Relaxed surfaces of CsMgGaTe3 (Cmcm)

Miller indices refer to the conventional cell with roughly a = 4.2 Å, b = 16.9 Å, c = 11.1 Å. A slab's termination, or an adsorbate's site, needn't be the most stable one. Unless it was free, the lattice is the bulk crystal's, which may come from another functional.

A (130) slab (8 Cs, 8 Ga, 8 Mg and 24 Te atoms), relaxed in r2SCAN+rVV10:
48
Lattice="10.3511 0 0 0 11.3288 0 0 0 28.81" pbc="T T F"
Cs 0.832 8.497 8.299
Te 8.029 6.206 8.431
Ga 7.092 8.497 8.374
Te 8.029 10.787 8.431
Te 4.551 8.497 8.848
Mg 5.454 0.07 9.642
Mg 5.454 5.594 9.642
Te 2.618 0.557 9.764
Te 6.073 2.832 9.803
Cs 9.908 2.832 9.816
Te 2.618 5.108 9.764
Ga 3.571 2.832 10.547
Ga 4.674 8.497 11.555
Cs 8.735 8.497 11.86
Te 2.085 8.497 12.156
Te 5.715 6.285 12.378
Te 5.715 10.708 12.378
Mg 2.807 0.015 12.707
Mg 2.807 5.649 12.707
Te 10.316 0.583 13.144
Te 10.316 5.081 13.144
Te 3.526 2.832 13.296
Cs 7.276 2.832 13.358
Ga 0.936 2.832 13.929
Ga 2.087 8.497 14.881
Cs 6.098 8.497 15.452
Te 9.849 8.497 15.514
Te 3.058 6.248 15.666
Te 3.058 10.746 15.666
Mg 0.216 5.68 16.103
Mg 0.216 11.314 16.103
Te 7.659 0.621 16.432
Te 7.659 5.044 16.432
Te 0.938 2.832 16.654
Cs 4.639 2.832 16.95
Ga 8.7 2.832 17.255
Ga 9.803 8.497 18.263
Te 0.405 6.221 19.046
Cs 3.466 8.497 18.994
Te 7.301 8.497 19.007
Te 0.405 10.772 19.046
Mg 7.921 5.735 19.168
Mg 7.921 11.258 19.168
Te 8.824 2.832 19.962
Te 5.345 0.542 20.379
Ga 6.283 2.832 20.436
Te 5.345 5.123 20.379
Cs 2.191 2.832 20.511

A (150) slab (8 Cs, 8 Ga, 8 Mg and 24 Te atoms), relaxed in r2SCAN+rVV10 with the first 22 atoms held:
48
Lattice="11.3288 0 0 0 13.2988 0 0 0 25.6428" pbc="T T F"
Te 8.497 0.399 10.777
Cs 2.832 5.674 10.834
Te 0.585 2.661 11.28
Te 5.08 2.661 11.28
Mg 0 13.105 11.528
Mg 5.664 13.105 11.528
Te 6.249 10.25 11.775
Te 10.744 10.25 11.775
Cs 8.497 7.238 12.221
Ga 2.832 1.888 12.259
Te 2.832 12.513 12.278
Ga 8.497 1.001 13.383
Te 8.497 3.675 13.365
Cs 2.832 8.95 13.421
Te 0.585 5.938 13.868
Te 5.08 5.938 13.868
Mg 0 3.083 14.115
Mg 5.664 3.083 14.115
Te 6.249 0.228 14.362
Te 10.744 0.228 14.362
Cs 8.497 10.514 14.809
Te 2.832 2.49 14.865
Cs 2.832 2.177 8.089
Te 8.497 10.519 8.101
Ga 8.497 7.946 8.364
Te 6.216 6.991 8.645
Te 10.778 6.991 8.645
Te 0.583 12.592 8.606
Te 5.081 12.592 8.606
Mg 0.093 9.797 9.074
Mg 5.572 9.797 9.074
Cs 8.497 3.906 9.388
Te 2.832 9.214 9.576
Ga 2.832 11.825 9.617
Ga 8.497 11.035 10.737
Ga 2.832 5.153 14.905
Ga 8.497 4.362 16.026
Te 8.497 6.974 16.067
Cs 2.832 12.282 16.255
Mg 5.757 6.391 16.569
Mg 11.236 6.391 16.569
Te 6.248 3.596 17.037
Te 10.746 3.596 17.037
Te 0.551 9.197 16.998
Te 5.113 9.197 16.998
Ga 2.832 8.242 17.279
Te 2.832 5.669 17.542
Cs 8.497 0.712 17.553

A (010) slab (4 Cs, 4 Ga, 4 Mg and 12 Te atoms), relaxed in r2SCAN+rVV10:
24
Lattice="4.1747 0 0 0 11.3288 0 0 0 32.9832" pbc="T T F"
Cs 0 8.497 8.215
Te 2.087 6.252 10.248
Te 2.087 10.741 10.248
Te 0 2.832 11.175
Ga 2.087 8.497 11.535
Mg 0 0.049 12.261
Mg 0 5.615 12.261
Ga 2.087 2.832 12.871
Te 0 8.497 13.21
Te 2.087 0.612 14.217
Te 2.087 5.052 14.217
Cs 2.087 8.497 16.446
Cs 0 2.832 16.538
Te 0 6.277 18.766
Te 0 10.716 18.766
Te 2.087 2.832 19.773
Ga 0 8.497 20.112
Mg 2.087 5.714 20.723
Mg 2.087 11.279 20.723
Ga 0 2.832 21.448
Te 2.087 8.497 21.808
Te 0 0.588 22.735
Te 0 5.077 22.735
Cs 2.087 2.832 24.768

A (152) slab (10 Cs, 10 Ga, 10 Mg and 30 Te atoms), relaxed in r2SCAN+rVV10 with the first 28 atoms held:
60
Lattice="13.2988 0 0 6.5526 12.4546 0 0 0 30.4646" pbc="T T F"
Mg 3.47 1.927 12.879
Te 9.601 7.52 12.861
Mg 6.746 8.155 12.879
Te 17.19 8.789 12.897
Te 6.325 2.356 13.347
Te 2.877 4.815 13.373
Ga 5.552 4.808 13.39
Cs 14.178 11.019 13.425
Cs 9.337 4.215 14.686
Te 7.339 10.419 14.738
Ga 17.963 10.427 14.721
Te 10.637 0.423 14.764
Mg 13.492 0.852 15.232
Te 6.325 6.445 15.214
Mg 16.769 7.08 15.232
Te 13.914 7.714 15.25
Te 3.049 1.282 15.7
Ga 2.276 3.733 15.743
Te 12.9 3.74 15.726
Cs 10.901 9.944 15.778
Cs 6.061 3.14 17.04
Te 17.361 9.344 17.092
Ga 14.687 9.352 17.075
Te 13.914 11.803 17.118
Te 3.049 5.37 17.568
Mg 13.492 6.005 17.586
Te 10.637 6.639 17.604
Mg 16.769 12.232 17.586
Cs 1.481 0.358 8.265
Te 10.769 10.22 8.29
Te 4.224 2.237 9.82
Ga 11.559 12.177 9.792
Te 14.115 12.217 9.862
Te 9.595 3.631 10.519
Te 6.969 9.923 10.534
Mg 6.958 2.354 10.598
Mg 9.687 9.408 10.63
Te 6.015 5.948 11.004
Cs 17.458 12.317 11.039
Ga 8.533 5.711 11.351
Cs 12.783 5.429 11.938
Te 13.967 1.546 12.295
Ga 7.927 11.524 12.347
Te 10.601 11.444 12.391
Ga 12.311 2.636 18.118
Te 9.638 2.716 18.073
Te 13.018 0.159 18.169
Cs 7.455 8.731 18.527
Ga 11.706 8.449 19.114
Cs 2.781 1.842 19.425
Te 14.223 8.211 19.46
Mg 10.551 4.751 19.835
Te 13.269 4.237 19.93
Te 10.644 10.529 19.946
Mg 13.281 11.805 19.866
Te 6.124 1.943 20.602
Te 16.015 11.923 20.644
Ga 8.68 1.983 20.672
Cs 12.205 1.347 22.2
Te 9.47 3.94 22.175

A (130) slab (12 Cs, 12 Ga, 12 Mg and 36 Te atoms), relaxed in r2SCAN+rVV10 with the first 24 atoms held:
72
Lattice="10.3511 0 0 0 11.3288 0 0 0 35.4582" pbc="T T F"
Ga 2.082 8.497 14.838
Cs 6.103 8.497 15.272
Te 9.838 8.497 15.489
Te 3.075 6.249 15.593
Te 3.075 10.744 15.593
Mg 0.249 0 16.067
Mg 0.249 5.664 16.067
Te 7.774 0.585 16.541
Te 7.774 5.08 16.541
Te 1.01 2.832 16.646
Cs 4.745 2.832 16.862
Ga 8.767 2.832 17.296
Ga 9.907 8.497 18.162
Cs 3.578 8.497 18.596
Te 7.313 8.497 18.813
Te 0.549 6.249 18.917
Te 0.549 10.744 18.917
Mg 8.074 0 19.391
Mg 8.074 5.664 19.391
Te 5.248 0.585 19.865
Te 5.248 5.08 19.865
Te 8.836 2.832 19.97
Cs 2.22 2.832 20.186
Ga 6.241 2.832 20.62
Cs 0.811 8.497 8.228
Te 8.009 6.207 8.349
Ga 7.066 8.497 8.307
Te 8.009 10.786 8.349
Te 4.526 8.497 8.789
Mg 5.447 0.085 9.565
Mg 5.447 5.579 9.565
Te 2.614 0.566 9.696
Te 2.614 5.099 9.696
Te 6.088 2.832 9.839
Cs 9.897 2.832 9.794
Ga 3.565 2.832 10.508
Ga 4.66 8.497 11.49
Cs 8.735 8.497 11.791
Te 2.068 8.497 12.109
Te 5.711 6.279 12.29
Te 5.711 10.714 12.29
Mg 2.799 0.019 12.644
Mg 2.799 5.646 12.644
Te 10.315 0.591 13.109
Te 10.315 5.073 13.109
Te 3.519 2.832 13.246
Cs 7.282 2.832 13.447
Ga 0.941 2.832 13.921
Ga 7.382 8.497 21.537
Cs 1.041 8.497 22.011
Te 4.804 8.497 22.212
Te 8.359 6.255 22.349
Te 8.359 10.738 22.349
Mg 5.524 5.683 22.814
Mg 5.524 11.31 22.814
Te 2.612 0.615 23.168
Te 2.612 5.049 23.168
Te 6.255 2.832 23.349
Cs 9.94 2.832 23.667
Ga 3.663 2.832 23.968
Ga 4.758 8.497 24.95
Te 2.235 8.497 25.619
Cs 8.777 8.497 25.664
Te 5.709 6.23 25.762
Te 5.709 10.763 25.762
Mg 2.876 5.749 25.894
Mg 2.876 11.244 25.894
Te 3.797 2.832 26.67
Te 0.314 0.543 27.109
Te 0.314 5.122 27.109
Ga 1.257 2.832 27.152
Cs 7.512 2.832 27.23
